Relaxed structures: amorphous Sb19Ge16S43Te22

A learned potential made each cell by melting and quenching, and DFT then relaxed it at 0 K.

A cell of the glass, with its volume free (Ge16S42Sb18Te22), relaxed in r2SCAN+rVV10:
98
Lattice="14.3244 0 0 0 14.3244 0 0 0 14.3244" pbc="T T T"
S 4.458 2.434 0.048
Te 8.05 11.435 0.255
S 12.272 12.999 0.255
Ge 6.486 1.836 0.76
Te 7.714 7.305 0.933
Sb 4.224 8.005 0.898
Te 0.855 3.052 1.085
Te 11.137 8.438 1.067
Sb 14.03 8.498 1.277
S 1.353 11.848 1.378
S 2.148 6.721 1.504
S 7.467 3.612 1.617
Ge 4.795 13.398 1.662
S 6.581 0.239 2.354
S 3.192 0.493 2.433
Sb 13.182 4.73 2.389
S 4.621 11.299 2.451
Ge 12.404 13.165 2.494
Te 10.768 3.225 2.634
Te 8.604 10.297 2.678
Ge 1.457 13.523 2.837
S 10.298 13.912 2.785
S 13.925 0.444 2.992
S 13.327 7.5 3.497
S 3.698 4.577 3.6
Te 12.69 10.858 3.637
Ge 2.001 2.968 3.655
S 8.421 6.104 3.922
S 2.006 9.345 4.122
Sb 6.245 10.912 4.261
S 5.447 8.517 4.454
Te 9.432 12.816 4.741
Sb 1.026 7.108 4.935
Ge 0.677 10.899 4.923
S 1.863 12.789 4.909
Te 14.183 4.156 5.033
Ge 7.321 7.594 5.19
Sb 11.373 2.458 5.268
S 6.779 3.079 5.362
Ge 8.198 4.738 5.705
S 8.663 9.283 5.708
Sb 4.584 4.193 5.831
Te 3.549 1.552 5.883
Te 9.145 0.862 6.191
S 10.182 4.221 6.615
S 11.619 9.928 6.723
Sb 0.014 0.746 6.839
S 12.687 13.243 6.901
S 7.19 6.286 7.027
S 13.909 7.178 7.03
Sb 10.241 7.934 7.086
S 0.752 10.726 7.192
S 3.538 7.703 7.468
Ge 13.512 9.248 7.701
S 5.467 11.038 7.828
Ge 3.606 1.418 8.446
S 12.871 2.059 8.383
Sb 11.219 0.109 8.496
S 1.513 4.74 8.486
Te 9.501 11.653 8.542
Te 1.801 13.909 8.804
Te 6.035 0.649 8.981
Ge 2.938 6.378 9.091
Sb 3.635 9.893 9.063
Te 9.043 8.954 9.441
Ge 5.681 12.439 9.581
Ge 2.88 3.419 9.716
S 13.181 9.252 9.911
Te 7.559 3.702 9.958
S 4.501 4.979 9.981
Te 10.189 2.964 10.173
S 5.314 8.676 10.45
Sb 14.308 11.353 10.578
Te 8.062 6.342 10.818
S 3.947 12.099 10.826
Te 8.045 12.329 10.777
S 1.981 7.471 10.86
Te 12.177 13.161 11.111
Sb 14.284 1.124 11.203
Ge 10.682 5.938 11.583
S 2.057 2.799 11.663
Ge 3.84 8.072 11.968
S 12.964 2.932 12.507
Sb 4.83 0.764 12.583
Te 10.67 8.659 12.658
Sb 10.663 2.359 12.931
S 0.004 10.582 12.909
Sb 7.81 9.073 13.048
S 1.195 14.208 13.028
S 7.29 1.043 13.155
S 4.722 6.498 13.291
S 3.386 9.6 13.51
S 10.132 4.764 13.668
Te 13.526 6.411 13.722
Sb 7.545 4.872 13.783
Sb 1.777 5.237 13.842
S 4.578 12.972 13.834
Ge 0.066 12.563 13.985

A cell of the glass, with its volume free (Ge16S44Sb20Te22), relaxed in r2SCAN+rVV10:
102
Lattice="14.5226 0 0 0 14.5226 0 0 0 14.5226" pbc="T T T"
Ge 6.253 11.956 0.012
S 1.525 1.477 0.464
S 12.381 2.371 0.657
Sb 8.377 5.836 0.991
S 13.367 9.494 1.018
Sb 2.718 12.637 1.093
S 10.111 10.978 1.21
Sb 4.662 4.761 1.33
Te 13.609 13.403 1.519
Te 9.358 0.67 1.662
S 6.951 4.022 2.058
S 6.745 12.358 2.135
Te 1.819 7.068 2.274
Ge 14.199 11.029 2.422
Ge 1.81 2.27 2.546
Ge 8.314 10.806 2.494
S 7.39 8.77 2.58
S 1.902 10.855 2.595
Sb 12.693 6.203 2.811
Ge 12.689 2.416 2.89
S 3.885 2.934 2.878
S 0.09 3.591 3.202
S 11.02 7.986 3.37
Te 12.253 0 3.81
Te 7.963 1.384 3.944
Te 11.042 4.181 3.887
S 1.737 0.613 4.06
S 13.457 10.748 4.506
Te 5.438 6.249 4.585
S 4.539 9.892 4.572
Sb 3.092 7.921 4.773
Ge 12.533 8.736 4.808
Te 9.301 11.513 4.77
S 13.889 6.956 4.897
Sb 6.752 8.863 4.982
Ge 7.804 13.638 5.184
S 5.667 12.983 5.266
S 2.41 4.094 5.642
Ge 1.984 1.896 5.893
Te 11.271 1.468 6.481
S 0.148 13.422 6.696
S 11.693 9.215 6.812
S 3.759 0.908 6.913
S 0.248 2.059 7.237
Sb 5.047 4.904 7.249
S 9.137 7.124 7.275
Sb 12.217 13.477 7.304
S 8.238 13.918 7.364
Te 7.498 3.402 7.508
Te 3.006 11.302 7.473
Sb 1.007 4.381 7.724
Sb 11.578 6.908 7.723
Sb 5.893 12.989 7.725
S 6.622 10.556 7.821
Te 0.274 8.435 8.107
Te 2.727 7.227 8.26
Ge 8.046 5.683 8.575
Ge 1.182 12.795 8.559
S 6.043 6.658 8.698
Sb 8.826 10.461 8.945
Ge 3.287 1.357 9.046
Sb 10.704 2.1 9.196
S 12.454 3.872 9.241
S 2.862 3.559 9.261
Sb 4.267 9.861 9.634
S 14.21 11.796 9.929
Te 12.398 14.49 9.913
S 11.613 7.846 10.023
S 1.795 14.47 9.985
Ge 0.461 9.709 10.413
Te 5.42 1.183 10.509
S 8.99 5.344 10.591
S 7.964 8.793 10.578
S 5.388 11.825 10.737
Te 8.586 12.684 10.679
S 0.407 5.644 10.8
Ge 9.663 7.449 11.048
S 2.448 9.844 11.356
Sb 12.89 4.501 11.586
Te 3.884 6.321 11.767
Sb 10.923 11.764 11.8
S 13.975 2.289 12.129
Sb 1.977 4.266 12.148
Sb 4.293 13.559 12.061
Te 9.678 1.31 12.227
S 13.67 9.134 12.152
Sb 5.979 4.581 12.471
S 6.306 13.928 13.518
Te 11.257 13.998 13.543
Te 10.291 7.772 13.554
S 7.237 10.172 13.643
Te 0.776 12.361 13.587
Ge 9.491 10.339 13.656
S 4.464 3.235 13.918
Ge 0.42 9.729 13.934
S 6.485 6.464 14.02
S 9.478 4.194 14.097
Sb 7.91 2.284 14.345
Ge 14.369 2.817 14.284
S 0.591 4.9 14.251
Te 2.428 8.057 14.334
S 4.185 11.139 14.305

A cell of the glass, with its volume free (Ge16S42Sb18Te22), relaxed in r2SCAN+rVV10:
98
Lattice="14.3577 0 0 0 14.3577 0 0 0 14.3577" pbc="T T T"
Sb 3.068 4.704 0.234
Te 3.015 0.447 0.331
S 14.027 9.794 0.411
Sb 8.782 3.557 0.528
S 14.257 5.305 0.549
Sb 4.614 8.635 0.515
S 11.991 12.579 0.507
S 2.816 7.04 1.019
Sb 14.279 12.237 1.019
S 9.258 5.838 1.349
Te 11.295 2.333 1.388
Te 10.083 9.394 1.445
S 5.929 12.11 1.713
S 7.542 3.066 2.605
S 9.396 13.655 2.593
Sb 0.045 5.15 3.019
Te 1.195 2.438 3.133
Sb 8.584 11.373 3.057
Sb 5.155 13.978 3.139
S 13.055 7.884 3.439
Te 11.821 3.96 3.534
S 6.612 6.868 3.527
Sb 8.482 5.128 3.58
Te 2.625 12.739 3.552
S 12.993 14.093 3.572
S 3.64 5.197 4.244
S 5.406 9.847 4.215
Ge 10.93 13.514 4.22
Sb 14.153 9.92 4.311
S 2.048 8.914 4.379
Ge 3.378 10.658 4.818
Sb 13.484 1.683 5.049
S 4.797 2.148 5
Te 10.657 11.068 4.991
Ge 5.415 6.121 5.24
Te 6.571 13.218 5.509
Sb 2.658 3.314 5.551
S 10.456 7.217 5.636
Ge 12.693 7.27 5.618
S 10.416 0.717 5.802
S 1.17 0.52 6.118
S 7.023 4.878 6.259
Te 14.02 5.181 6.298
Ge 5.545 9.459 6.421
S 13.448 9.157 6.58
Ge 5.527 0.892 6.677
S 4.656 7.442 6.881
S 3.892 10.852 7.035
Te 7.826 9.952 7.536
S 12.303 12.327 7.606
Ge 11.331 14.318 7.709
Sb 9.647 6.605 7.933
S 7.02 1.902 8.048
S 3.901 0.231 8.086
S 3.944 4.037 8.115
Ge 6.188 3.952 8.091
Ge 0.534 0.717 8.206
Te 10.327 3.899 8.262
S 12.801 1.506 8.411
Sb 1.399 9.818 8.895
S 9.582 0.021 9.073
Ge 3.54 2.116 9.218
S 1.118 13.218 9.284
Te 11.926 7.389 9.375
S 1.351 2.389 9.478
Sb 12.754 4.675 9.487
Ge 13.453 12.337 9.565
Te 1.553 7.121 9.799
S 6.598 5.126 9.932
Te 6.682 9.004 9.897
S 13.787 10.328 10.361
S 3.101 10.76 10.481
S 9.861 11.04 10.537
Te 6.396 13.212 10.496
Ge 10.35 13.202 10.826
S 4.602 1.945 11.164
Ge 7.682 11.034 11.175
S 12.511 13.52 11.197
S 8.132 2.467 11.385
Ge 6.174 3.546 11.487
Te 11.761 3.662 11.985
Te 9.579 7.504 11.992
Te 1.87 4.303 12.084
Ge 7.632 0.435 12.178
Te 0.792 8.021 12.302
Ge 2.922 9.467 12.265
S 4.76 8.138 12.437
S 9.609 13.96 12.775
Te 1.089 13.615 13.15
S 7.479 10.811 13.374
Te 11.84 7.216 13.537
Sb 14.03 3.194 13.606
Sb 11.893 10.211 13.643
Te 5.849 4.831 13.713
Sb 5.112 13.027 13.902
S 6.563 0.735 14.084
Sb 7.975 8.435 14.14
S 3.13 10.559 14.244

A cell of the glass, with its volume free (Ge16S44Sb20Te22), relaxed in r2SCAN+rVV10:
102
Lattice="14.5802 0 0 0 14.5802 0 0 0 14.5802" pbc="T T T"
S 0.498 10.375 0.033
Ge 1.525 14.485 0.096
Sb 2.347 3.708 0.181
S 0.686 1.931 0.521
S 2.825 7.941 0.511
Te 6.202 11.255 0.773
Te 7.371 6.286 0.973
Te 7.196 0.556 1.313
S 4.369 2.837 1.264
Ge 2.048 9.781 1.486
S 10.647 13.961 1.556
S 3.8 11.112 1.849
S 0.989 13.282 1.88
Te 11.564 10.111 1.954
Ge 9.811 11.993 2.035
Sb 7.917 8.807 2.193
S 12.898 2.273 2.703
Ge 3.143 13.253 2.798
Te 3.183 5.777 2.917
Ge 5.725 6.39 2.95
Sb 10.523 2.459 3.278
S 10.488 4.942 3.376
S 5.83 8.56 3.528
S 12.978 7.375 3.565
S 8.232 11.852 3.602
Te 1.912 1.516 3.895
Te 0.905 9.745 3.914
Sb 3.911 3.44 4.417
S 6.676 5.107 4.524
Sb 11.831 9.303 4.631
Te 12.923 13.345 4.558
Ge 12.129 5.635 4.67
Te 7.133 1.535 4.824
Te 9.259 8.007 4.768
Sb 13.68 1.639 4.94
Te 2.235 11.902 5.045
S 14.073 4.548 5.194
Sb 5.778 13.732 5.305
S 10.97 2.157 5.686
Sb 1.755 7.011 5.683
Sb 8.153 10.44 5.889
Sb 10.582 14.228 6.147
S 3.37 8.76 6.335
Sb 5.919 6.29 6.611
S 11.471 5.962 6.796
S 10.265 11.194 6.836
Te 3.426 4.745 6.987
Sb 14.469 13.109 7.054
Te 1.736 1.33 7.2
Ge 13.616 5.478 7.245
Sb 6.4 2.402 7.454
S 0.117 7.379 7.517
Te 4.13 14.414 7.55
S 13.799 10.7 7.679
Te 7.938 4.76 7.914
Te 6.994 13.08 7.908
S 7.976 8.694 8.109
Te 12.236 14.486 8.375
Ge 3.514 8.956 8.522
Te 8.436 0.769 8.597
S 14.29 3.904 8.673
S 4.892 10.714 8.761
S 4.876 7.377 9.409
Sb 9.434 10.829 9.392
S 1.529 12.685 9.433
Ge 6.311 9.124 9.485
Ge 0.473 10.75 9.481
S 11.042 8.998 9.561
S 1.771 8.956 9.841
Te 1.908 1.627 9.954
S 5.176 3.788 10.115
S 11.212 3.253 10.323
Ge 0.026 5.018 10.616
S 13.252 6.825 10.597
S 2.093 5.868 10.809
S 10.799 12.002 11.234
Sb 6.765 5.282 11.304
Ge 11.886 10.098 11.291
Sb 12.95 1.83 11.412
S 14.065 10.517 11.483
Ge 3.627 4.415 11.571
Sb 2.797 13.469 11.562
Te 7.318 9.517 11.822
Te 6.621 13.675 11.911
S 3.544 11.03 12.332
Ge 10.495 3.614 12.399
S 14.136 3.786 12.368
S 2.844 2.616 12.589
Te 7.983 3.122 12.672
Ge 12.485 6.9 12.723
Ge 5.658 11.433 12.74
S 0.647 13.672 12.795
S 4.874 5.654 12.934
S 11.508 8.905 13.138
S 10.642 5.701 13.212
Sb 1.157 8.404 13.278
S 11.542 1.981 13.511
Sb 5.298 1.417 13.983
Sb 8.989 14.101 14.033
S 14.131 6.695 14.199
S 3.727 14.081 14.36
S 8.707 11.605 14.565

A cell of the glass, with its volume free (Ge16S42Sb18Te22), relaxed in r2SCAN+rVV10:
98
Lattice="14.6561 0 0 0 14.6561 0 0 0 14.6561" pbc="T T T"
S 11.238 2.634 0.081
Te 12.071 10.154 0.096
Ge 12.586 7.625 0.259
S 4.356 11.119 0.365
Ge 10.244 0.72 0.53
Sb 2.259 9.752 0.5
S 8.056 0.7 1.001
S 14.598 2.317 1.099
Sb 6.84 5.827 1.234
S 2.163 5.627 1.431
Ge 3.517 12.922 1.497
Te 14.33 13.142 1.831
Te 5.405 3.467 1.879
S 5.269 7.591 1.851
Te 9.981 9.74 1.854
S 11.533 0.016 2.242
S 13.127 7.089 2.33
Sb 12.501 2.354 2.388
S 1.709 11.894 2.411
Ge 7.645 2.312 2.512
Sb 14.073 9.357 2.722
Sb 1.353 2.688 3.078
Te 9.462 4.105 3.102
Te 5.024 14.188 3.12
Ge 1.469 6.204 3.535
S 7.701 9.561 3.8
S 0.102 4.568 4.143
Sb 4.652 7.73 4.229
S 1.069 8.239 4.295
Te 12.019 10.353 4.364
Sb 13.197 13.131 4.456
S 7.461 1.402 4.582
S 3.357 5.673 4.61
Te 14.337 1.292 4.858
Sb 8.245 11.721 4.872
Te 10.678 6.844 4.98
Te 5.58 12.35 5.157
Ge 9.115 2.724 5.303
Ge 8.378 8.007 5.286
Te 6.561 6.16 5.575
Te 0.415 11.495 5.721
S 10.85 1.429 5.887
Te 2.349 13.307 6.54
S 12.436 4.615 7.011
S 4.395 9.841 7.347
Te 8.632 3.936 7.524
Te 8.686 9.272 7.61
S 11.703 12.072 7.551
Sb 10.647 6.677 7.78
Sb 11.218 2.601 8.044
S 12.511 8.4 7.961
Ge 11.101 10.088 8.28
Te 14.496 1.714 8.489
Sb 14.29 4.542 8.642
Sb 3.164 11.64 8.672
S 7.23 12.389 8.692
Sb 5.519 8.275 8.831
Te 0.705 10.363 8.845
S 4.781 0.375 8.906
Te 2.999 6.969 9.535
Sb 12.857 13.2 9.514
S 10.735 14.397 9.76
S 2.887 3.232 9.869
Ge 6.518 14.09 9.944
S 8.013 1.084 10.211
S 6.411 4.372 10.354
Ge 3.668 1.287 10.629
Ge 10.866 10.299 10.699
Ge 7.167 11.292 10.667
Te 12.639 4.291 10.925
S 5.799 9.572 10.953
Te 1.839 9.27 11.16
S 2.004 14.545 11.168
S 8.896 6.493 11.292
S 12.55 11.599 11.349
Sb 14.601 2.161 11.367
Ge 6.812 2.453 11.468
Sb 3.642 4.95 11.566
S 11.491 8.341 11.585
S 9.129 11.268 11.71
Sb 11.026 1.018 11.886
S 6.275 13.01 11.874
S 13.341 0.224 12.183
Ge 7.382 5.217 12.229
S 4.978 1.595 12.427
Sb 3.135 12.848 12.74
S 1.484 4.784 12.755
Ge 9.872 7.625 12.973
S 8.132 3.263 13.064
Te 0.772 11.252 13.173
S 5.917 6.186 13.54
S 10.215 13.958 13.466
S 14.422 7.732 13.62
S 3.181 7.964 13.553
Ge 1.561 6.521 14.148
S 11.019 6.171 14.255
Te 8.178 8.911 14.429
S 2.857 14.408 14.613

A cell of the glass, with its volume free (Ge16S44Sb20Te22), relaxed in r2SCAN+rVV10:
102
Lattice="14.521 0 0 0 14.521 0 0 0 14.521" pbc="T T T"
Ge 2.469 6.255 0.07
S 1.229 11.838 0.666
S 5.796 7.791 0.755
Ge 2.904 13.278 0.755
Ge 10.665 10.179 0.938
S 7.676 13.104 0.915
Sb 6.775 10.407 1.041
Sb 7.953 2.99 1.098
S 11.345 7.928 1.251
S 11.132 13.552 1.669
Ge 0.173 0.768 1.817
S 2.433 0.682 1.857
S 4.512 12.513 2.081
S 2.801 5.86 2.244
S 13.3 10.613 2.244
Te 10.369 4.087 2.432
Ge 9.222 12.726 2.545
Te 14.058 3.113 2.615
S 14.443 7.368 2.936
S 3.056 9.437 2.939
S 9.296 10.547 2.903
Sb 4.614 7.374 3.02
Te 5.976 4.357 3.066
Ge 12.586 12.546 3.064
S 14.308 13.865 3.537
Te 8.516 7.628 3.557
Sb 12.802 8.876 3.972
S 5.433 0.695 4.101
Ge 1.513 8.399 4.131
Sb 8.46 4.926 4.248
Sb 3.709 13.449 4.205
S 11.056 1.373 4.432
S 8.501 13.743 4.383
S 11.655 12.051 5.012
Sb 13.227 2.275 5.2
S 0.231 9.7 5.405
Ge 10.514 13.962 5.354
S 12.189 4.487 5.464
S 2.67 6.978 5.483
Te 5.266 11.459 5.509
Sb 7.262 8.33 5.969
Ge 5.775 0.947 6.274
S 8.755 10.158 6.689
S 7.368 2.448 6.761
Te 14.06 5.498 6.772
S 3.947 2.071 6.951
Sb 5.628 4.194 7.081
S 13.67 13.413 7.133
Te 8.332 5.99 7.412
S 11.712 8.337 7.455
Sb 2.468 8.477 7.487
Te 6.218 13.223 7.508
S 10.033 13.979 7.539
S 2.416 12.239 7.795
S 4.612 7.498 8.309
S 12.505 1.935 8.427
Ge 9.894 9.217 8.366
Ge 12.046 14.268 8.419
Sb 12.1 6.182 8.635
S 1.597 3.123 8.787
S 1.39 6.679 8.781
Ge 0.512 12.836 8.763
S 5.753 10.628 9.319
Sb 3.612 1.852 9.634
Ge 14.392 1.973 9.631
S 14.232 10.919 9.609
Te 8.347 7.628 9.711
S 10.235 10.999 9.692
Te 5.161 4.198 9.909
Sb 3.803 12.002 9.899
Te 7.725 0.442 9.989
Ge 4.674 8.837 10.094
S 0.864 0.002 10.265
Te 9.728 3.833 10.281
Te 14.036 7.256 10.371
S 2.735 9.819 10.615
Ge 12.262 11.436 10.568
S 11.978 13.694 10.583
S 13.639 3.287 11.25
Sb 1.249 4.546 11.496
Sb 7.542 2.695 11.814
S 5.499 7.73 11.838
Te 6.862 13.083 11.784
Te 11.251 7.396 11.98
S 2.37 2.345 12.106
Sb 10.626 4.635 12.816
Sb 0.759 12.822 12.982
S 3.129 13.771 13.134
Te 12.387 11.088 13.163
S 4.054 5.205 13.422
Sb 9.146 12.839 13.36
Te 9.568 1.474 13.539
Te 8.619 9.774 13.539
Ge 4.554 8.735 13.632
Te 8.036 5.259 13.829
S 5.004 10.888 13.771
S 2.368 8.362 13.868
Te 13.745 0.511 13.972
Sb 13.055 8.195 14.012
Te 0.165 5.141 14.121
Te 5.633 1.527 14.168
Sb 3.333 3 14.353
